Relaxed structures from a DFT study of a Si vacancy near the interface of SiO2 on Si0.75Ge0.25(001) strained to Si

They can include metastable forms and reference structures, such as a clean host or a free molecule. Learned potentials proposed many of the starting structures, and made any amorphous part.

A periodic cell (Ge20H6O69Si112, charge +2), relaxed in r2SCAN:
207
Lattice="10.8886 0 0 0 10.8886 0 0.5327 0.1803 30.2467" pbc="T T T"
O 2.775 8.324 0.021
O 10.341 9.658 0.121
H 2.051 2.824 0.232
O 8.293 2.762 0.158
Si 1.583 7.262 0.437
Si 3.869 9.441 0.545
Si 6.581 6.616 0.623
Si 1.433 1.581 0.719
Si 7.313 1.555 0.699
Si 4.462 4.193 0.701
Si 9.364 3.84 0.809
Si 10.844 8.687 1.446
Si 2.73 5.537 1.769
Si 2.815 0.164 1.946
Si 5.388 8.205 1.888
Si 8.158 5.506 1.952
Si 8.294 0.058 2.14
Si 5.727 2.774 2.068
Si 10.829 2.654 2.151
Si 9.549 7.126 3.006
Si 1.416 4.158 3.223
Si 1.335 9.7 3.182
Si 4.18 1.493 3.306
Si 4.037 6.858 3.268
Si 6.814 9.569 3.253
Si 6.933 4.184 3.458
Si 9.507 1.392 3.551
Ge 10.885 5.628 4.499
Si 2.687 8.288 4.578
Si 8.224 8.271 4.618
Ge 5.461 0.067 4.708
Si 2.795 2.864 4.66
Ge 5.424 5.535 4.719
Ge 10.948 10.913 4.798
Si 8.226 2.853 4.863
Ge 1.391 6.911 6.033
Ge 1.46 1.48 6.1
Si 4.107 4.148 6.123
Si 9.626 4.231 6.086
Ge 6.883 6.916 6.073
Si 4.065 9.572 6.052
Si 9.536 9.55 6.118
Ge 6.852 1.428 6.155
Si 2.781 0.064 7.486
Si 5.458 2.812 7.521
Si 10.951 2.846 7.485
Si 2.753 5.531 7.47
Si 8.231 5.522 7.481
Si 10.908 8.22 7.489
Si 5.456 8.267 7.462
Si 8.228 10.931 7.524
Si 4.115 1.431 8.849
Si 9.578 1.452 8.847
Si 6.892 4.136 8.842
Si 4.124 6.888 8.839
Si 1.413 9.57 8.827
Si 1.451 4.138 8.855
Si 9.576 6.86 8.856
Si 6.842 9.581 8.857
Ge 5.493 5.492 10.242
Si 8.214 8.215 10.209
Si 2.779 8.253 10.24
Ge 10.931 10.929 10.246
Ge 5.459 0.069 10.253
Si 2.807 2.8 10.253
Si 8.232 2.798 10.261
Ge 10.934 5.463 10.25
Ge 1.455 6.839 11.648
Si 9.537 9.529 11.613
Ge 1.468 1.412 11.652
Ge 6.833 1.458 11.679
Si 4.162 4.114 11.667
Si 9.593 4.105 11.676
Ge 6.904 6.866 11.67
Si 4.101 9.604 11.656
Si 10.969 2.752 13.038
Si 10.877 8.152 12.995
Si 5.486 8.268 12.991
Si 8.164 10.863 12.979
Si 2.851 5.473 13.058
Si 8.267 5.465 13.081
Si 2.793 10.942 13.12
Si 5.475 2.82 13.153
Si 9.547 1.319 14.252
Si 1.369 9.465 14.312
Si 1.5 4.08 14.388
Si 4.208 6.916 14.374
Si 6.823 9.55 14.419
Si 4.126 1.442 14.549
Si 6.921 4.163 14.497
Si 9.587 6.829 14.482
Si 10.835 10.772 15.597
Si 8.316 2.678 15.713
Si 2.755 8.194 15.713
Ge 11.033 5.429 15.805
Ge 5.712 5.761 15.846
Si 8.206 8.232 15.811
Si 2.962 2.993 15.946
Ge 5.519 10.933 15.905
O 1 0.912 16.313
Si 10.023 3.639 16.991
Si 4.149 4.617 17.089
Si 1.755 6.597 17.117
Si 3.918 9.629 17.129
Si 9.358 9.765 17.11
Si 7.236 1.178 17.159
O 2.256 2.647 17.44
Si 0.751 2.017 17.477
Ge 6.888 7.176 17.517
O 2.969 5.628 17.637
O 8.314 10.925 17.643
H 2.981 10.562 17.816
H 9.595 4.033 18.343
O 4.953 3.989 18.353
O 1.038 7.231 18.426
O 9.93 8.975 18.428
O 6.719 2.007 18.46
Si 5.306 8.564 18.655
O 11.167 1.221 18.801
Si 6.247 3.408 19.124
O 7.488 4.462 19.128
O 9.535 6.424 19.194
Si 10.575 7.681 19.182
Si 7.965 6.002 19.402
O 5.946 9.831 19.497
O 4.721 7.526 19.793
Si 10.898 1.225 20.399
O 5.779 3.133 20.628
O 11.005 8.129 20.671
O 9.308 1.167 20.765
O 0.655 2.59 20.939
O 4.638 0.77 21.007
O 7.719 6.245 20.999
Si 5.638 10.394 20.996
O 0.672 10.756 21.008
O 3.233 2.933 21.36
Si 4.552 7.649 21.411
Si 4.7 2.31 21.506
Si 10.901 9.415 21.649
O 7.02 10.901 21.643
O 1.574 4.944 21.724
O 3.038 7.231 21.787
O 4.93 9.179 21.816
Si 8.585 0.241 21.896
Si 1.745 3.319 21.873
O 9.32 9.688 21.897
O 5.512 6.644 22.227
Si 6.994 6.05 22.443
Si 2.338 6.042 22.632
O 5.261 2.419 23.025
O 6.943 4.507 22.957
O 0.736 9.111 23.054
O 8.79 0.937 23.34
O 1.438 2.791 23.368
O 3.474 5.196 23.427
O 7.718 6.91 23.613
O 1.389 6.68 23.768
Si 6.206 3.402 23.897
H 1.894 3.19 24.116
Si 0.657 8.034 24.25
O 10.029 7.648 24.582
Si 8.137 1.141 24.794
O 7.24 2.493 24.756
O 5.276 4.178 24.981
Si 3.89 4.999 24.96
Si 8.58 7.108 24.961
O 7.239 10.708 25.152
O 2.671 4.12 25.616
O 1.331 8.642 25.577
O 8.687 5.655 25.722
O 4.089 6.431 25.684
O 9.334 1.315 25.884
O 5.431 8.787 25.908
O 7.929 8.228 25.958
Si 6.898 9.47 26.139
H 2.765 10.608 26.285
O 0.809 2.457 26.67
Si 4.566 7.63 26.652
Si 2.123 9.382 26.77
Si 2.068 3.434 26.956
Si 10.163 2.029 27.069
Si 9.058 5.062 27.181
O 9.403 3.474 27.33
O 3.27 8.338 27.303
O 3.281 2.603 27.624
O 6.921 10.112 27.646
O 5.402 4.274 27.686
O 10.31 5.948 27.733
O 5.52 6.923 27.803
O 5.585 1.556 27.926
O 1.7 4.626 27.975
O 1.094 9.769 27.976
O 7.756 5.37 28.122
Si 4.734 2.887 28.227
O 10.254 0.911 28.296
Si 6.179 5.544 28.286
Si 6.215 0.251 28.667
Si 0.622 5.538 28.737
Si 11.327 10.778 29.055
O 1.418 6.805 29.345
O 5.066 10.335 29.483
O 1.538 0.921 29.633
O 7.291 0.873 29.694
H 7.707 7.436 29.674
O 4.654 3.257 29.81
O 10.839 4.665 29.91
O 6.012 5.575 30.027

A periodic cell (Ge20H6O69Si112, charge +1, net moment 1 μB), relaxed in r2SCAN:
207
Lattice="10.8886 0 0 0 10.8886 0 0.5327 0.1803 30.2467" pbc="T T T"
O 3.013 8.173 0.068
O 8.358 2.886 0.393
Si 1.78 7.158 0.497
Si 1.367 1.208 0.647
Si 4.456 4.146 0.609
Si 4.114 9.28 0.603
Si 7.319 1.656 0.776
Si 9.234 9.113 0.817
Si 9.53 3.864 1.027
Si 7.788 7.23 1.165
Si 2.828 5.421 1.794
Si 5.696 8.087 1.947
Si 0.292 8.316 1.866
Si 2.933 10.894 1.936
Si 0.147 2.515 2.149
Si 5.745 2.846 2.067
Si 8.326 10.879 2.092
Si 8.751 5.539 2.609
Si 1.49 4.075 3.248
Si 4.21 6.747 3.246
Si 4.233 1.461 3.277
Si 1.55 9.579 3.343
Si 6.838 9.578 3.359
Si 9.638 1.281 3.526
Si 7.059 4.147 3.517
Ge 10.692 5.413 4.421
Si 2.853 8.13 4.633
Si 2.844 2.773 4.704
Si 8.282 2.672 4.842
Ge 5.492 5.421 4.765
Ge 0.136 10.803 4.823
Ge 5.452 10.911 4.785
Si 8.123 8.307 4.851
Ge 1.322 6.801 5.934
Ge 1.493 1.398 6.136
Si 9.619 4.065 6.132
Si 4.107 9.474 6.123
Ge 6.871 1.358 6.201
Si 4.135 4.071 6.162
Ge 6.876 6.819 6.167
Si 9.605 9.489 6.191
Si 2.713 5.441 7.438
Si 10.979 2.737 7.527
Si 8.265 5.412 7.519
Si 10.955 8.121 7.508
Si 2.807 10.867 7.522
Si 5.496 2.748 7.555
Si 5.47 8.204 7.554
Si 8.233 10.868 7.569
Si 4.145 1.361 8.87
Si 9.597 1.376 8.895
Si 1.464 4.059 8.879
Si 6.901 4.071 8.893
Si 4.086 6.805 8.851
Si 9.607 6.773 8.875
Si 1.436 9.493 8.859
Si 6.877 9.505 8.911
Si 8.252 8.132 10.23
Si 2.835 2.726 10.262
Si 8.25 2.736 10.29
Ge 5.485 5.426 10.251
Ge 10.958 5.386 10.269
Si 2.791 8.187 10.265
Ge 10.947 10.847 10.27
Ge 5.481 10.898 10.279
Si 9.551 9.463 11.637
Ge 1.482 1.354 11.665
Ge 6.849 1.405 11.704
Si 4.168 4.053 11.686
Si 9.607 4.05 11.702
Ge 1.463 6.778 11.67
Ge 6.903 6.808 11.678
Si 4.115 9.545 11.675
Si 10.989 2.7 13.044
Si 10.889 8.095 13.005
Si 5.504 8.219 12.997
Si 8.177 10.807 12.985
Si 2.864 5.42 13.065
Si 8.271 5.414 13.086
Si 2.807 10.89 13.126
Si 5.489 2.772 13.16
Si 9.557 1.272 14.25
Si 1.375 9.416 14.316
Si 1.508 4.042 14.4
Si 4.221 6.869 14.376
Si 6.83 9.512 14.427
Si 6.927 4.121 14.508
Si 9.59 6.789 14.487
Si 4.136 1.402 14.553
Si 10.85 10.738 15.587
Si 8.327 2.637 15.702
Si 2.763 8.148 15.705
Ge 11.039 5.399 15.804
Si 8.222 8.205 15.804
Si 2.982 2.962 15.938
Ge 5.726 5.73 15.85
Ge 5.53 10.902 15.905
O 1.024 0.887 16.283
Si 10.03 3.609 16.977
Si 4.162 4.588 17.087
Si 1.764 6.563 17.119
Si 3.913 9.599 17.107
Si 9.371 9.743 17.099
Si 7.249 1.151 17.156
Si 0.766 1.998 17.438
O 2.275 2.615 17.434
Ge 6.897 7.168 17.509
O 2.975 5.59 17.641
O 8.321 10.893 17.644
H 2.975 10.529 17.794
H 9.6 3.984 18.335
O 4.967 3.966 18.354
O 1.053 7.205 18.431
O 9.943 8.953 18.416
O 6.749 1.999 18.455
Si 5.303 8.557 18.627
O 11.162 1.202 18.754
Si 6.271 3.398 19.118
O 7.501 4.464 19.141
O 9.546 6.406 19.193
Si 10.585 7.664 19.174
Si 7.968 6.011 19.393
O 5.912 9.848 19.461
O 4.731 7.522 19.774
Si 10.894 1.233 20.347
O 5.805 3.118 20.622
O 9.304 1.177 20.707
O 10.996 8.136 20.662
O 0.65 2.599 20.886
O 4.629 0.786 21.015
O 7.708 6.304 20.98
Si 5.622 10.406 20.964
O 0.679 10.773 20.954
O 3.229 2.952 21.282
Si 4.539 7.667 21.386
Si 4.691 2.334 21.488
O 1.578 4.964 21.612
Si 10.912 9.443 21.614
O 7.021 10.892 21.582
O 3.014 7.267 21.737
Si 8.575 0.269 21.849
Si 1.746 3.346 21.799
O 4.914 9.195 21.787
O 9.339 9.731 21.895
O 5.493 6.671 22.218
Si 6.987 6.102 22.427
Si 2.298 6.067 22.551
O 6.947 4.549 22.902
O 5.203 2.499 23.017
O 0.788 9.165 23
O 8.723 1.02 23.265
O 1.447 2.852 23.308
O 3.424 5.245 23.377
O 1.279 6.673 23.638
O 7.694 6.958 23.608
Si 6.169 3.491 23.862
H 1.871 3.287 24.053
Si 0.649 8.06 24.165
O 9.998 7.788 24.486
Si 8.102 1.239 24.732
O 7.187 2.573 24.721
O 5.274 4.33 24.922
Si 3.893 5.157 24.911
Si 8.58 7.217 24.936
O 7.236 10.806 25.145
O 4.107 6.63 25.535
O 1.386 8.579 25.487
O 9.343 1.478 25.745
O 2.689 4.346 25.65
O 8.757 5.807 25.739
O 7.946 8.344 25.924
O 5.454 8.911 26.011
H 2.782 10.61 26.091
Si 6.93 9.582 26.167
O 0.791 2.679 26.446
Si 2.126 9.422 26.645
Si 4.567 7.707 26.656
Si 10.17 2.243 26.894
Si 2.055 3.572 26.917
Si 9.019 5.212 27.221
O 9.384 3.624 27.266
O 3.251 8.417 27.286
O 3.211 2.632 27.54
O 5.381 4.189 27.657
O 1.027 9.902 27.742
O 7.053 10.236 27.66
O 5.428 6.877 27.765
O 10.268 6.044 27.873
O 5.46 1.478 27.959
O 1.625 4.645 28.039
O 10.328 1.171 28.119
O 7.669 5.455 28.081
Si 4.653 2.851 28.228
Si 6.079 5.502 28.327
Si 6.296 0.309 28.713
Si 0.603 5.6 28.838
Si 11.01 10.736 28.782
O 1.479 6.836 29.417
O 9.916 9.733 29.468
O 5.295 10.263 29.586
O 7.353 1.089 29.661
O 4.494 3.138 29.825
H 2.414 2.375 29.94
O 5.806 5.421 29.934
O 1.028 0.302 30.043
O 10.839 4.782 30.061
H 8.259 6.69 30.113

A periodic cell (Ge20H6O69Si112, charge +1, net moment 1 μB), relaxed in r2SCAN:
207
Lattice="10.8886 0 0 0 10.8886 0 0.5327 0.1803 30.2467" pbc="T T T"
O 2.833 8.235 0.125
O 8.341 2.688 0.252
Si 4.38 4.154 0.639
Si 3.96 9.362 0.601
Si 1.27 1.268 0.695
Si 7.249 1.554 0.736
Si 7.271 7.282 0.705
Si 1.692 7.286 0.822
Si 9.424 3.775 0.862
Si 8.976 8.933 0.867
Si 2.816 0.02 1.945
Si 2.802 5.441 1.914
Si 8.232 5.503 1.931
Si 5.654 2.751 2.038
Si 5.527 8.205 1.967
Si 8.277 10.826 2.103
Si 0.05 2.604 2.177
Si 9.614 7.05 3.025
Si 1.506 9.226 2.992
Si 4.168 1.406 3.293
Si 1.452 4.101 3.319
Si 4.229 6.74 3.297
Si 6.994 4.092 3.377
Si 6.798 9.567 3.407
Si 9.646 1.225 3.491
Ge 10.925 5.582 4.567
Si 2.869 8.148 4.616
Si 8.255 8.173 4.639
Ge 0.173 10.589 4.617
Si 2.829 2.753 4.691
Ge 5.55 5.386 4.744
Ge 5.462 0.05 4.772
Si 8.329 2.713 4.757
Ge 1.478 1.278 6.014
Ge 6.918 1.4 6.148
Si 4.163 4.048 6.134
Si 9.661 4.12 6.062
Ge 1.492 6.825 6.057
Ge 6.941 6.814 6.104
Si 9.605 9.438 6.101
Si 4.131 9.496 6.096
Si 10.997 2.699 7.426
Si 5.53 2.739 7.534
Si 2.825 5.43 7.491
Si 8.296 5.411 7.488
Si 10.981 8.134 7.493
Si 5.526 8.175 7.484
Si 2.815 10.849 7.496
Si 8.294 10.859 7.486
Si 4.158 1.359 8.835
Si 9.618 1.376 8.839
Si 1.489 4.021 8.821
Si 9.636 6.773 8.848
Si 6.909 9.512 8.842
Si 6.931 4.074 8.866
Si 4.168 6.818 8.857
Si 1.447 9.498 8.85
Si 2.857 2.72 10.242
Ge 10.988 5.365 10.229
Si 8.276 8.143 10.197
Si 2.821 8.183 10.249
Ge 5.508 10.883 10.236
Si 8.278 2.728 10.26
Ge 5.544 5.432 10.258
Ge 10.967 10.865 10.253
Ge 1.488 6.766 11.641
Si 9.573 9.47 11.611
Ge 1.505 1.358 11.652
Ge 6.866 1.398 11.671
Si 9.631 4.046 11.674
Si 4.193 4.057 11.661
Ge 6.946 6.821 11.671
Si 4.141 9.548 11.653
Si 11.012 2.703 13.035
Si 10.915 8.094 12.984
Si 5.527 8.222 12.99
Si 8.197 10.807 12.972
Si 5.511 2.769 13.141
Si 2.889 5.418 13.054
Si 8.308 5.417 13.076
Si 2.834 10.89 13.115
Si 9.575 1.277 14.236
Si 1.399 9.418 14.304
Si 1.528 4.046 14.391
Si 4.238 6.874 14.368
Si 6.85 9.515 14.421
Si 4.156 1.406 14.544
Si 6.947 4.126 14.488
Si 9.617 6.793 14.478
Si 10.865 10.737 15.58
Si 8.343 2.641 15.692
Si 2.782 8.152 15.709
Ge 11.066 5.406 15.8
Ge 5.744 5.732 15.845
Si 8.236 8.199 15.803
Si 2.996 2.964 15.936
Ge 5.55 10.908 15.903
O 1.028 0.879 16.3
Si 10.043 3.618 16.966
Si 4.179 4.591 17.084
Si 1.781 6.568 17.128
Si 3.939 9.602 17.111
Si 9.385 9.741 17.092
Si 7.268 1.158 17.156
Si 0.773 2.003 17.445
O 2.283 2.617 17.43
Ge 6.914 7.166 17.521
O 2.996 5.595 17.643
O 8.341 10.898 17.638
H 2.998 10.534 17.792
O 4.99 3.968 18.347
H 9.602 4.002 18.318
O 1.064 7.199 18.444
O 9.962 8.955 18.409
O 6.773 2.005 18.459
Si 5.329 8.568 18.646
O 11.168 1.231 18.775
Si 6.286 3.4 19.125
O 7.517 4.465 19.16
O 9.555 6.419 19.223
Si 10.598 7.673 19.185
Si 7.98 6.012 19.424
O 5.939 9.859 19.479
O 4.76 7.536 19.797
Si 10.891 1.263 20.368
O 5.803 3.125 20.625
O 9.302 1.21 20.733
O 11.006 8.163 20.669
O 0.645 2.629 20.909
O 4.619 0.8 20.999
O 7.718 6.287 21.016
Si 5.629 10.431 20.975
O 0.671 10.799 20.978
O 3.222 2.98 21.279
Si 4.558 7.688 21.407
Si 4.679 2.345 21.485
O 1.564 4.994 21.647
Si 10.9 9.465 21.627
O 7.014 10.942 21.612
O 3.032 7.283 21.749
Si 1.746 3.374 21.82
O 4.924 9.221 21.801
Si 8.575 0.299 21.876
O 9.323 9.751 21.892
O 5.514 6.705 22.253
Si 6.991 6.093 22.462
Si 2.307 6.095 22.573
O 6.909 4.54 22.927
O 5.18 2.49 23.019
O 0.757 9.187 23.023
O 8.752 1.03 23.303
O 1.463 2.863 23.327
O 3.43 5.248 23.378
O 1.323 6.723 23.683
O 7.715 6.907 23.664
Si 6.136 3.475 23.883
H 1.869 3.305 24.079
Si 0.645 8.092 24.202
O 10.004 7.769 24.525
O 7.16 2.559 24.734
Si 8.11 1.249 24.764
O 5.229 4.296 24.95
Si 3.863 5.15 24.921
Si 8.591 7.197 24.992
O 7.254 10.796 25.144
O 4.082 6.622 25.54
O 1.343 8.66 25.528
O 2.627 4.369 25.643
O 9.324 1.53 25.806
O 8.792 5.817 25.842
O 7.929 8.336 25.947
O 5.425 8.891 25.97
Si 6.897 9.57 26.148
H 2.751 10.658 26.198
O 0.706 2.827 26.639
Si 4.537 7.706 26.652
Si 2.101 9.449 26.713
Si 10.109 2.26 27.016
Si 1.995 3.738 26.992
Si 8.986 5.223 27.339
O 3.227 8.414 27.297
O 9.291 3.622 27.403
O 3.109 2.747 27.608
O 6.956 10.233 27.634
O 5.336 4.191 27.688
O 5.387 6.882 27.772
O 1.034 9.886 27.862
O 5.336 1.483 27.978
O 1.702 4.98 28.012
O 7.606 5.455 28.14
O 10.186 6.08 28.065
O 10.268 1.096 28.169
Si 4.57 2.878 28.263
Si 6.017 5.51 28.356
Si 6.158 0.271 28.685
Si 10.972 10.689 28.89
Si 0.584 5.667 28.972
H 7.498 7.413 29.507
O 5.143 10.198 29.504
O 9.974 9.576 29.589
O 7.231 0.972 29.661
H 2.312 2.352 29.908
O 4.398 3.162 29.856
O 10.953 4.486 29.938
O 1.214 6.902 29.864
O 5.724 5.431 29.963
O 0.897 0.317 30.181

A periodic cell (Ge20H6O69Si112, charge +1, net moment 1 μB), relaxed in r2SCAN:
207
Lattice="10.8886 0 0 0 10.8886 0 0.5327 0.1803 30.2467" pbc="T T T"
O 2.796 8.314 0.006
O 10.332 9.663 0.136
H 2.066 2.801 0.232
O 8.292 2.763 0.156
Si 1.596 7.262 0.43
Si 6.596 6.611 0.636
Si 3.881 9.433 0.551
Si 1.441 1.564 0.725
Si 7.293 1.576 0.717
Si 4.45 4.205 0.707
Si 9.364 3.837 0.818
Si 10.868 8.665 1.444
Si 2.728 5.544 1.77
Si 5.399 8.199 1.891
Si 2.822 0.15 1.952
Si 8.168 5.499 1.966
Si 10.838 2.649 2.143
Si 5.713 2.788 2.067
Si 8.277 0.088 2.172
Si 9.571 7.125 3.006
Si 1.42 4.155 3.223
Si 1.339 9.68 3.185
Si 4.179 1.491 3.315
Si 4.046 6.855 3.274
Si 6.813 9.552 3.277
Si 6.933 4.182 3.47
Si 9.539 1.403 3.577
Ge 10.899 5.62 4.507
Si 2.697 8.274 4.584
Si 8.24 8.261 4.616
Ge 5.467 0.056 4.702
Si 2.799 2.861 4.659
Ge 5.431 5.528 4.724
Ge 10.963 10.901 4.801
Si 8.241 2.845 4.856
Ge 1.397 6.909 6.045
Ge 1.465 1.48 6.107
Si 4.104 4.148 6.131
Si 9.624 4.235 6.094
Ge 6.887 6.918 6.079
Si 9.541 9.546 6.126
Si 4.061 9.573 6.058
Ge 6.854 1.43 6.156
Si 8.23 0.044 7.516
Si 2.785 0.063 7.485
Si 5.464 2.805 7.51
Si 10.954 2.844 7.479
Si 2.759 5.524 7.475
Si 8.235 5.521 7.48
Si 10.91 8.219 7.488
Si 5.463 8.267 7.455
Si 9.575 1.456 8.848
Si 6.884 4.138 8.843
Si 4.123 6.896 8.842
Si 1.409 9.577 8.831
Si 4.114 1.439 8.852
Si 1.443 4.141 8.86
Si 9.573 6.865 8.861
Si 6.839 9.588 8.856
Ge 5.458 0.074 10.244
Si 2.807 2.801 10.243
Si 8.23 2.802 10.25
Ge 5.492 5.492 10.232
Ge 10.927 5.464 10.244
Si 8.213 8.222 10.2
Si 2.779 8.26 10.229
Ge 10.927 10.932 10.239
Ge 1.463 1.419 11.649
Ge 1.451 6.847 11.642
Si 9.531 9.536 11.611
Ge 6.833 1.463 11.676
Si 4.156 4.12 11.663
Si 9.586 4.11 11.674
Ge 6.899 6.872 11.664
Si 4.098 9.611 11.654
Si 10.966 2.758 13.024
Si 2.847 5.481 13.043
Si 10.873 8.157 12.981
Si 5.485 8.273 12.975
Si 8.162 10.87 12.971
Si 5.471 2.824 13.137
Si 8.261 5.47 13.069
Si 2.789 10.946 13.107
Si 9.546 1.326 14.247
Si 1.361 9.471 14.304
Si 1.494 4.09 14.379
Si 4.205 6.924 14.362
Si 6.818 9.555 14.41
Si 4.12 1.448 14.541
Si 6.914 4.167 14.487
Si 9.582 6.835 14.471
Si 10.83 10.777 15.586
Si 8.308 2.684 15.699
Si 2.75 8.2 15.698
Ge 11.026 5.436 15.791
Ge 5.703 5.762 15.831
Si 8.202 8.237 15.795
Si 2.956 3 15.927
Ge 5.514 10.938 15.891
O 1.002 0.899 16.323
Si 10.019 3.641 16.975
Si 7.231 1.182 17.142
Si 4.142 4.621 17.072
Si 1.75 6.601 17.098
Si 3.915 9.63 17.119
Si 9.35 9.77 17.094
O 2.252 2.654 17.429
Si 0.749 2.024 17.463
Ge 6.883 7.179 17.502
O 2.963 5.632 17.628
O 8.307 10.929 17.638
H 2.985 10.561 17.816
O 4.943 3.995 18.345
H 9.595 4.033 18.329
O 6.712 2.01 18.45
O 1.035 7.235 18.414
O 9.923 8.982 18.419
Si 5.304 8.563 18.639
O 11.171 1.242 18.804
Si 6.239 3.412 19.107
O 7.481 4.465 19.126
O 9.531 6.429 19.19
Si 10.571 7.686 19.163
Si 7.958 6.009 19.387
O 5.947 9.827 19.494
O 4.721 7.528 19.788
Si 10.896 1.231 20.395
O 5.772 3.135 20.616
O 11.003 8.132 20.658
O 9.306 1.169 20.764
O 4.637 0.768 21.004
O 0.649 2.589 20.96
O 7.721 6.244 20.993
Si 5.638 10.391 20.988
O 0.669 10.76 21.004
O 3.23 2.929 21.367
Si 4.555 7.65 21.402
Si 4.702 2.309 21.498
Si 10.9 9.414 21.636
O 7.019 10.9 21.641
O 1.575 4.943 21.731
O 3.041 7.231 21.787
O 4.932 9.178 21.815
Si 8.583 0.24 21.891
Si 1.746 3.319 21.882
O 9.32 9.687 21.893
O 5.513 6.643 22.222
Si 6.996 6.05 22.434
Si 2.342 6.045 22.633
O 5.268 2.416 23.016
O 6.945 4.508 22.954
O 0.736 9.111 23.043
O 8.791 0.933 23.337
O 1.444 2.799 23.382
O 3.477 5.198 23.43
O 7.717 6.907 23.611
O 1.393 6.685 23.769
Si 6.21 3.399 23.89
H 1.895 3.21 24.127
Si 0.657 8.04 24.245
O 10.028 7.653 24.571
Si 8.143 1.139 24.793
O 7.244 2.491 24.751
O 5.276 4.17 24.976
Si 3.895 4.998 24.962
Si 8.582 7.107 24.957
O 7.245 10.706 25.155
O 2.671 4.128 25.62
O 1.325 8.651 25.574
O 8.7 5.654 25.717
O 4.104 6.431 25.68
O 9.342 1.314 25.88
O 5.435 8.791 25.919
O 7.932 8.226 25.956
Si 6.904 9.471 26.147
H 2.757 10.607 26.304
O 0.82 2.449 26.668
Si 4.572 7.628 26.657
Si 2.116 9.376 26.779
Si 2.079 3.425 26.96
Si 10.172 2.024 27.071
Si 9.07 5.061 27.178
O 9.412 3.471 27.322
O 3.267 8.328 27.296
O 3.304 2.596 27.606
O 6.936 10.116 27.65
O 5.42 4.273 27.683
O 10.33 5.94 27.721
O 5.527 6.92 27.803
O 5.605 1.558 27.94
O 1.707 4.603 27.99
O 1.084 9.751 27.985
O 7.768 5.376 28.114
Si 4.748 2.889 28.231
O 10.261 0.904 28.293
Si 6.191 5.543 28.295
Si 6.23 0.25 28.683
Si 0.631 5.529 28.742
Si 11.327 10.769 29.068
O 1.437 6.795 29.334
O 5.078 10.329 29.484
O 1.548 0.909 29.628
O 7.308 0.862 29.71
H 7.727 7.423 29.683
O 4.651 3.27 29.805
O 10.83 4.667 29.909
O 6.022 5.574 30.025
